Relaxed structures: I4/mcm CuAl2(101) on Pnma CuSbS2(001)

2 cells of CuAl2(101) on 2 of CuSbS2(001), with [010] along [100]; the film is strained by +0.9% and −1.7% in the plane and +0.8% along its normal. The learned potential PET-MAD placed the film on the substrate, for up to three pairs of terminations. DFT then relaxed up to 6 Å on each side of the interface, with the rest of the substrate held and the rest of the film rigid, and the same atoms of each slab alone.

The strained slab of I4/mcm CuAl2(101) alone (28 Al and 14 Cu atoms), relaxed in r2SCAN+rVV10:
42
Lattice="0 6.0424 0 -7.5376 0 0 0 0 25.6" pbc="T T F"
Al -5.436 2.593 6.873
Al -1.667 5.614 6.873
Cu -7.126 0.866 7.149
Cu -3.357 3.888 7.149
Al -1.075 2.877 7.532
Al -4.844 5.898 7.532
Al -3.419 1.851 8.703
Al -7.187 4.873 8.703
Cu -1.134 0.87 9.062
Cu -4.902 3.891 9.062
Al -6.38 1.849 9.385
Al -2.612 4.87 9.385
Al -1.145 2.926 10.562
Al -4.914 5.947 10.562
Cu -2.614 0.878 10.934
Cu -6.383 3.9 10.934
Al -4.059 2.945 11.257
Al -0.29 5.966 11.257
Al -6.378 1.862 12.464
Al -2.609 4.883 12.464
Cu -4.064 0.898 12.799
Cu -0.295 3.919 12.799
Al -1.751 1.863 13.135
Al -5.52 4.884 13.135
Al -4.111 2.925 14.339
Al -0.343 5.946 14.339
Cu -5.569 0.877 14.659
Cu -1.8 3.898 14.659
Al -7.017 2.922 15.025
Al -3.248 5.943 15.025
Al -1.809 1.879 16.184
Al -5.577 4.9 16.184
Cu -7.087 0.864 16.544
Cu -3.318 3.885 16.544
Al -4.824 1.864 16.898
Al -1.055 4.886 16.898
Al -7.187 2.855 18.109
Al -3.418 5.876 18.109
Cu -1.13 0.863 18.474
Cu -4.898 3.884 18.474
Al -2.825 2.564 18.678
Al -6.594 5.585 18.678

The interface (28 Al, 30 Cu, 32 S and 16 Sb atoms), relaxed in r2SCAN+rVV10:
106
Lattice="0 6.0424 0 -7.5376 0 0 0 0 53.76" pbc="T T F"
Sb -6.59 4.495 6.621
Sb -2.821 4.495 6.621
S -6.591 0.781 7
S -2.822 0.781 7
Cu -4.704 1.495 8.068
Cu -0.935 1.495 8.068
S -4.707 3.757 8.198
S -0.938 3.757 8.198
S -4.715 0.765 10.234
S -0.946 0.765 10.234
Cu -4.712 4.528 10.333
Cu -0.943 4.528 10.333
S -6.595 3.774 11.391
S -2.827 3.774 11.391
Sb -6.595 1.37 11.876
Sb -2.827 1.37 11.876
Sb -4.711 4.672 13.709
Sb -0.942 4.672 13.709
S -4.711 2.269 14.193
S -0.942 2.269 14.193
Cu -6.595 1.515 15.276
Cu -2.827 1.515 15.276
S -6.595 5.284 15.363
S -2.827 5.284 15.363
S -6.595 2.263 17.429
S -2.827 2.263 17.429
Cu -6.595 4.536 17.515
Cu -2.827 4.536 17.515
S -4.711 5.29 18.599
S -0.942 5.29 18.599
Sb -4.711 1.651 19.083
Sb -0.942 1.651 19.083
Sb -6.595 4.391 20.916
Sb -2.827 4.391 20.916
S -6.595 0.752 21.401
S -2.827 0.752 21.401
Cu -4.711 1.506 22.484
Cu -0.942 1.506 22.484
S -4.711 3.78 22.57
S -0.942 3.78 22.57
S -4.711 0.758 24.637
S -0.942 0.758 24.637
Cu -4.711 4.527 24.723
Cu -0.942 4.527 24.723
S -6.595 3.774 25.806
S -2.827 3.774 25.806
Sb -6.595 1.37 26.291
Sb -2.827 1.37 26.291
Sb -4.711 4.672 28.124
Sb -0.942 4.672 28.124
S -4.711 2.269 28.608
S -0.942 2.269 28.608
Cu -6.585 1.509 29.662
Cu -2.832 1.526 29.651
S -6.587 5.28 29.823
S -2.818 5.299 29.765
S -2.939 2.306 31.736
S -6.691 2.281 31.768
Cu -2.833 4.53 31.895
Cu -6.608 4.518 32.051
S -1.018 5.143 33.113
S -4.642 5.264 33.105
Sb -4.828 1.723 33.236
Sb -1.147 1.507 33.758
Al -3.897 4.659 35.286
Cu -1.168 5.131 35.474
Al -6.808 0.852 35.551
Cu -4.83 2.382 35.66
Al -2.635 1.253 36.099
Al -6.452 4.261 36.203
Al -1.181 3.152 37.213
Al -4.898 0.258 37.298
Cu -2.636 5.194 37.454
Cu -6.397 2.197 37.572
Al -0.38 0.133 37.876
Al -4.052 3.138 37.891
Al -2.627 1.203 39.072
Al -6.43 4.251 39.064
Cu -0.331 2.192 39.434
Cu -4.1 5.21 39.387
Al -1.787 4.249 39.717
Al -5.544 1.266 39.793
Al -0.331 0.153 40.949
Al -4.099 3.174 40.949
Cu -1.786 2.21 41.283
Cu -5.555 5.231 41.283
Al -3.242 0.154 41.619
Al -7.011 3.175 41.619
Al -5.602 1.216 42.823
Al -1.833 4.237 42.823
Cu -3.291 2.189 43.143
Cu -7.06 5.21 43.143
Al -0.97 1.213 43.51
Al -4.739 4.234 43.51
Al -3.3 0.17 44.669
Al -7.068 3.191 44.669
Cu -4.809 2.176 45.029
Cu -1.04 5.197 45.029
Al -6.315 0.155 45.383
Al -2.546 3.176 45.383
Al -1.14 1.146 46.594
Al -4.909 4.167 46.594
Cu -6.389 2.175 46.958
Cu -2.62 5.196 46.958
Al -4.316 0.854 47.163
Al -0.547 3.876 47.163
